Relaxed crystal structures

TaSn (Immm), relaxed in r2SCAN:
{"group": "Immm", "cell": {"a": 3.052, "b": 5.919, "c": 8.91}, "sites": [["Ta", "4i", 0, 0, 0.2855], ["Sn", "4g", 0, 0.2377, 0]]}

NbSi (Immm), relaxed in r2SCAN:
{"group": "Immm", "cell": {"a": 3.397, "b": 5.001, "c": 7.84}, "sites": [["Nb", "4i", 0, 0, 0.3034], ["Si", "4g", 0, 0.2402, 0]]}

NbGe (Immm), relaxed in r2SCAN:
{"group": "Immm", "cell": {"a": 3.432, "b": 5.198, "c": 7.924}, "sites": [["Nb", "4i", 0, 0, 0.3042], ["Ge", "4g", 0, 0.2385, 0]]}

TaGe (Immm), relaxed in r2SCAN:
{"group": "Immm", "cell": {"a": 3.421, "b": 5.156, "c": 7.874}, "sites": [["Ta", "4i", 0, 0, 0.3043], ["Ge", "4g", 0, 0.2377, 0]]}

HfGe (Immm), relaxed in r2SCAN:
{"group": "Immm", "cell": {"a": 3.881, "b": 5.946, "c": 7.27}, "sites": [["Hf", "4i", 0, 0, 0.2846], ["Ge", "4g", 0, 0.2889, 0]]}

TaGe (Cmcm), relaxed in r2SCAN:
{"group": "Cmcm", "cell": {"a": 3.336, "b": 9.342, "c": 4.291}, "sites": [["Ta", "4c", 0, 0.1319, 0.25], ["Ge", "4c", 0, 0.4101, 0.25]]}
